Relaxed structures from a DFT study of interstitial Fe inside the layer in free-standing monolayer 2H-MoS2

They can include metastable forms and reference structures, such as a clean host or a free molecule. Learned potentials proposed many of the starting structures, and made any amorphous part.

A slab (FeMo36S72), relaxed in rev-vdW-DF2:
109
Lattice="19.0201 0 0 -9.5101 16.4719 0 0 0 19" pbc="T T F"
S 7.684 15.418 7.546
S 12.66 1.84 7.82
S 15.888 1.883 7.845
S 11.063 4.567 7.83
S 14.255 4.568 7.817
S -3.167 7.319 7.795
S 0.012 7.322 7.839
S 9.487 7.298 7.83
S 12.66 7.309 7.8
S 4.751 10.043 7.817
S 7.923 10.045 7.82
S -4.755 10.069 7.795
S -1.576 10.071 7.797
S 1.591 10.062 7.811
S 11.083 10.061 7.817
S -3.163 12.821 7.839
S -0.001 12.819 7.811
S 3.154 12.802 7.791
S 6.309 12.756 7.782
S 9.575 12.818 7.845
S 1.563 15.565 7.818
S 4.691 15.558 7.782
S 9.467 1.837 7.865
S -1.555 4.562 7.9
S 1.589 4.573 7.94
S 7.883 4.551 7.891
S 3.176 7.304 7.87
S 6.324 7.28 7.865
S -6.337 12.844 7.9
S -4.755 15.561 7.941
S -1.596 15.571 7.87
S 6.267 1.834 7.966
S 4.722 4.511 7.966
S 0.037 1.8 8.142
S -7.933 15.604 8.142
S 3.088 1.783 8.156
Fe 9.12 16.247 8.986
Mo 4.74 13.718 9.346
Mo 7.897 13.718 9.306
Mo 6.319 16.452 9.306
Mo 12.662 0.002 9.379
Mo 11.083 2.745 9.405
Mo 14.25 2.74 9.391
Mo 9.497 5.483 9.417
Mo 12.665 5.487 9.38
Mo 15.827 5.514 9.385
Mo 4.758 8.248 9.418
Mo 7.919 8.226 9.405
Mo 11.084 8.225 9.38
Mo 14.257 8.231 9.356
Mo -1.591 8.254 9.374
Mo 1.585 8.262 9.408
Mo 12.689 10.949 9.385
Mo -3.158 10.968 9.374
Mo 0.007 10.985 9.373
Mo 3.171 10.986 9.376
Mo 6.333 10.965 9.379
Mo 9.498 10.971 9.391
Mo -1.562 13.714 9.408
Mo 1.59 13.725 9.376
Mo 0.011 16.468 9.418
Mo 7.912 2.737 9.476
Mo 17.402 2.792 9.535
Mo 3.168 5.532 9.497
Mo 6.326 5.483 9.476
Mo 0.004 5.557 9.47
Mo -4.696 13.697 9.471
Mo 11.119 13.675 9.535
Mo -3.135 16.449 9.497
Mo 4.729 2.731 9.595
Mo 1.536 2.951 9.699
Mo -6.186 16.327 9.699
Mo 0.785 0.453 10.577
S 8.02 15.612 10.776
S 14.244 4.579 10.949
S -3.191 7.349 10.937
S 12.678 7.32 10.936
S -4.741 10.034 10.937
S 11.088 10.046 10.949
S -1.578 10.07 10.942
S 3.18 12.817 10.938
S 6.337 12.822 10.91
S 4.762 15.549 10.909
S 9.532 1.82 10.999
S 12.672 1.823 10.96
S 15.801 1.786 10.972
S 7.938 4.583 11.023
S 11.098 4.577 10.968
S -1.659 4.699 11.008
S 6.342 7.346 10.999
S 9.513 7.323 10.968
S -0.024 7.408 10.988
S 3.175 7.402 11.008
S 1.588 10.098 10.956
S 4.753 10.092 10.962
S 7.915 10.063 10.96
S -6.27 12.686 11.008
S -3.106 12.747 10.988
S 0.029 12.798 10.956
S 9.447 12.791 10.972
S -1.513 15.521 11.009
S 1.606 15.542 10.962
S 6.374 1.809 11.09
S 4.754 4.616 11.09
S 1.587 4.818 11.149
S -4.544 15.437 11.149
S 3.113 1.797 11.197
S -0.094 2.376 11.454
S -7.499 15.202 11.454

A slab (FeMo36S72, charge -1, net moment 1 μB), relaxed in r2SCAN+rVV10:
109
Lattice="19.0338 0 0 -9.5169 16.4837 0 0 0 19" pbc="T T F"
Fe 18.994 0.019 7.448
S 0.015 1.925 8.296
S -7.877 15.539 8.324
S 7.854 15.508 8.293
S 3.185 1.838 8.41
S 6.351 1.832 8.433
S 9.518 1.83 8.438
S 12.687 1.828 8.434
S 15.861 1.832 8.414
S -1.591 4.594 8.43
S 1.594 4.598 8.428
S 4.76 4.589 8.433
S 7.932 4.58 8.438
S 11.104 4.578 8.438
S 14.278 4.582 8.434
S -3.172 7.334 8.436
S -0.002 7.335 8.436
S 3.17 7.335 8.438
S 6.341 7.328 8.439
S 9.517 7.325 8.438
S 12.691 7.326 8.438
S -4.756 10.073 8.436
S -1.587 10.077 8.438
S 1.581 10.076 8.438
S 4.75 10.071 8.438
S 7.923 10.068 8.433
S 11.106 10.068 8.433
S -6.341 12.811 8.428
S -3.172 12.82 8.436
S -0.004 12.82 8.438
S 3.163 12.817 8.436
S 6.331 12.805 8.429
S 9.518 12.808 8.41
S -4.747 15.569 8.427
S -1.584 15.566 8.436
S 1.579 15.564 8.436
S 4.742 15.564 8.43
Mo 3.189 0.022 9.975
Mo 18.998 0.018 9.972
Mo 7.933 2.748 9.992
Mo 11.105 2.745 9.992
Mo 14.278 2.745 9.98
Mo -1.59 2.758 9.977
Mo 1.61 2.757 9.972
Mo 4.761 2.753 9.98
Mo -3.172 5.503 9.991
Mo -0.001 5.503 9.985
Mo 3.172 5.504 9.991
Mo 6.345 5.497 9.993
Mo 9.518 5.494 9.994
Mo 12.692 5.494 9.992
Mo -4.758 8.245 9.994
Mo -1.587 8.247 9.994
Mo 1.583 8.247 9.995
Mo 4.754 8.244 9.995
Mo 7.929 8.241 9.993
Mo 11.104 8.241 9.992
Mo -6.342 10.988 9.99
Mo -3.173 10.99 9.994
Mo -0.004 10.991 9.995
Mo 3.166 10.989 9.995
Mo 6.336 10.984 9.991
Mo 9.513 10.985 9.98
Mo -4.761 13.738 9.985
Mo -1.588 13.736 9.994
Mo 1.581 13.734 9.994
Mo 4.75 13.733 9.985
Mo 7.933 13.713 9.972
Mo 11.092 13.713 9.975
Mo -3.17 16.482 9.99
Mo -0.002 16.482 9.994
Mo 3.165 16.479 9.991
Mo 6.334 16.482 9.977
S 0.008 1.829 11.51
S 3.175 1.835 11.531
S 6.341 1.833 11.542
S 9.518 1.831 11.548
S 12.697 1.83 11.543
S 15.868 1.827 11.528
S -1.583 4.579 11.54
S 1.583 4.581 11.541
S 4.756 4.578 11.544
S 7.93 4.579 11.548
S 11.106 4.577 11.547
S 14.281 4.572 11.543
S -3.172 7.329 11.55
S -0.002 7.327 11.548
S 6.343 7.327 11.549
S 9.517 7.327 11.548
S 12.69 7.326 11.548
S -4.76 10.076 11.549
S 7.93 10.076 11.544
S 11.1 10.077 11.542
S -6.35 12.826 11.54
S -3.179 12.824 11.546
S 3.17 12.822 11.548
S 6.341 12.823 11.541
S 9.516 12.818 11.531
S -7.953 15.582 11.49
S -4.765 15.57 11.541
S -1.589 15.568 11.549
S 4.76 15.565 11.54
S 7.935 15.562 11.512
S 3.169 7.329 11.551
S -1.589 10.076 11.551
S 1.582 10.076 11.552
S 4.754 10.075 11.551
S -0.004 12.821 11.551
S 1.583 15.566 11.55

A slab (FeMo36S72, charge -1, net moment 1 μB), relaxed in rev-vdW-DF2:
109
Lattice="19.0201 0 0 -9.5101 16.4719 0 0 0 19" pbc="T T F"
Fe 18.988 0.016 7.443
S 0.012 1.911 8.297
S -7.868 15.526 8.307
S 7.857 15.506 8.295
S 3.178 1.834 8.398
S 6.345 1.829 8.416
S 9.513 1.828 8.421
S 12.683 1.825 8.419
S 15.857 1.826 8.406
S -1.587 4.586 8.417
S 1.591 4.589 8.415
S 4.755 4.583 8.416
S 7.927 4.575 8.419
S 11.099 4.573 8.421
S 14.271 4.575 8.42
S -3.168 7.325 8.42
S -0.001 7.327 8.419
S 3.168 7.327 8.419
S 6.338 7.322 8.419
S 9.511 7.32 8.419
S 12.684 7.32 8.421
S -4.752 10.066 8.419
S -1.586 10.068 8.419
S 1.581 10.068 8.419
S 4.748 10.065 8.419
S 7.919 10.063 8.416
S 11.099 10.063 8.416
S -6.338 12.804 8.414
S -3.17 12.811 8.419
S -0.002 12.811 8.419
S 3.164 12.809 8.418
S 6.331 12.8 8.415
S 9.51 12.804 8.398
S -4.746 15.559 8.414
S -1.583 15.554 8.419
S 1.582 15.553 8.42
S 4.744 15.553 8.417
Mo 3.183 0.021 9.976
Mo 18.99 0.014 9.975
Mo 4.758 2.75 9.976
Mo 7.928 2.745 9.985
Mo 11.099 2.743 9.987
Mo 14.271 2.742 9.98
Mo -1.585 2.752 9.981
Mo 1.606 2.75 9.974
Mo -3.167 5.497 9.989
Mo 0 5.497 9.983
Mo 3.17 5.499 9.986
Mo 6.341 5.492 9.985
Mo 9.512 5.49 9.986
Mo 12.684 5.489 9.987
Mo -4.753 8.238 9.988
Mo -1.585 8.24 9.988
Mo 1.583 8.24 9.988
Mo 4.752 8.238 9.987
Mo 7.924 8.235 9.985
Mo 11.097 8.235 9.985
Mo -6.336 10.98 9.986
Mo -3.17 10.982 9.987
Mo -0.002 10.982 9.988
Mo 3.165 10.981 9.988
Mo 6.333 10.977 9.986
Mo 9.507 10.978 9.976
Mo -4.757 13.728 9.981
Mo -1.585 13.726 9.987
Mo 1.581 13.724 9.988
Mo 4.749 13.723 9.983
Mo 7.93 13.708 9.974
Mo 11.084 13.706 9.977
Mo -3.167 16.469 9.986
Mo 0 16.469 9.988
Mo 3.165 16.466 9.989
Mo 6.334 16.468 9.98
S 0.01 1.823 11.528
S 3.175 1.833 11.544
S 6.337 1.831 11.549
S 15.859 1.825 11.544
S 11.092 10.069 11.549
S 9.51 12.807 11.544
S -7.945 15.569 11.508
S 7.934 15.552 11.53
S 9.512 1.829 11.554
S 12.689 1.827 11.552
S -1.579 4.577 11.553
S 1.583 4.577 11.551
S 4.754 4.575 11.55
S 7.926 4.575 11.552
S 11.099 4.574 11.553
S 14.272 4.569 11.552
S -3.168 7.324 11.557
S 0 7.323 11.555
S 3.168 7.324 11.556
S 6.34 7.321 11.553
S 9.511 7.321 11.552
S 12.682 7.32 11.554
S -4.755 10.068 11.556
S -1.586 10.069 11.556
S 1.582 10.068 11.556
S 4.751 10.067 11.556
S 7.925 10.068 11.55
S -6.343 12.816 11.55
S -3.174 12.814 11.553
S -0.003 12.811 11.556
S 3.168 12.81 11.555
S 6.337 12.813 11.551
S -4.76 15.557 11.55
S -1.587 15.556 11.556
S 1.583 15.554 11.557
S 4.757 15.551 11.553

A slab (FeMo36S72, charge -2), relaxed in rev-vdW-DF2:
109
Lattice="19.0201 0 0 -9.5101 16.4719 0 0 0 19" pbc="T T F"
S 0.082 2.283 7.678
S 7.573 15.26 7.678
S 15.878 1.814 7.929
S -1.585 4.773 7.92
S 4.583 15.458 7.921
S 3.204 1.807 8.049
S 9.499 1.822 8.043
S 12.663 1.813 7.991
S 11.094 4.576 8.033
S 14.272 4.599 7.991
S 1.627 4.68 8.033
S 12.682 7.335 8.043
S -3.172 7.387 8.034
S 0.01 7.397 8.047
S 6.27 12.723 8.033
S 3.109 12.764 8.047
S 1.527 15.525 8.034
S 6.347 1.827 8.062
S 4.764 4.586 8.07
S 7.925 4.577 8.062
S 6.337 7.323 8.082
S 9.509 7.321 8.062
S 3.176 7.351 8.079
S 4.732 10.046 8.079
S -4.751 10.083 8.06
S -1.59 10.094 8.066
S 1.57 10.075 8.076
S 7.921 10.054 8.07
S 11.101 10.062 8.062
S -6.318 12.802 8.073
S -3.172 12.812 8.073
S -0.027 12.802 8.066
S 9.548 12.794 8.05
S -7.884 15.533 8.104
S -4.736 15.542 8.073
S -1.597 15.545 8.06
Fe 17.919 0.635 8.261
Mo -1.553 2.961 9.427
Mo 6.169 16.336 9.427
Mo 14.29 2.731 9.515
Mo 1.601 2.798 9.532
Mo 7.888 13.686 9.532
Mo 4.764 2.747 9.625
Mo 7.934 2.743 9.623
Mo 11.105 2.734 9.585
Mo -3.158 5.542 9.568
Mo 3.183 5.524 9.635
Mo 6.348 5.49 9.639
Mo 9.52 5.485 9.618
Mo 12.695 5.487 9.585
Mo -0.016 5.562 9.584
Mo 7.93 8.23 9.639
Mo 11.101 8.23 9.624
Mo -4.756 8.252 9.617
Mo -1.587 8.271 9.626
Mo 1.583 8.261 9.647
Mo -6.33 10.972 9.634
Mo -3.172 10.988 9.642
Mo -0.013 10.989 9.647
Mo 3.147 10.97 9.647
Mo 6.317 10.953 9.636
Mo 9.513 10.973 9.625
Mo -1.592 13.725 9.642
Mo 1.554 13.711 9.626
Mo 4.685 13.704 9.584
Mo 3.132 16.436 9.569
Mo -6.302 16.452 9.65
Mo -3.157 16.468 9.633
Mo -0.014 16.465 9.617
Mo 4.752 8.238 9.656
Mo -7.889 13.704 9.65
Mo -4.74 13.718 9.651
Mo -9.404 16.411 9.713
S 15.925 1.787 10.963
S 12.73 1.822 11.114
S -0.016 1.904 11.054
S 14.297 4.537 11.114
S -1.59 4.624 11.149
S 1.568 4.585 11.146
S 6.324 12.822 11.146
S 4.711 15.537 11.149
S 7.853 15.534 11.054
S 6.347 1.835 11.195
S 9.535 1.831 11.175
S 3.139 1.856 11.16
S 4.756 4.573 11.199
S 7.943 4.569 11.194
S 11.126 4.558 11.159
S -3.175 7.327 11.175
S -0.011 7.341 11.196
S 3.163 7.329 11.221
S 6.349 7.315 11.213
S 9.525 7.308 11.194
S 12.692 7.298 11.176
S -4.755 10.059 11.204
S -1.595 10.074 11.214
S 1.568 10.076 11.223
S 4.744 10.068 11.221
S 7.927 10.067 11.2
S 11.095 10.058 11.195
S -6.324 12.783 11.214
S -3.166 12.809 11.219
S -0.012 12.816 11.214
S 3.147 12.811 11.196
S 9.472 12.825 11.161
S -4.722 15.557 11.214
S -1.579 15.561 11.203
S 1.577 15.558 11.175
S -7.785 15.476 11.322
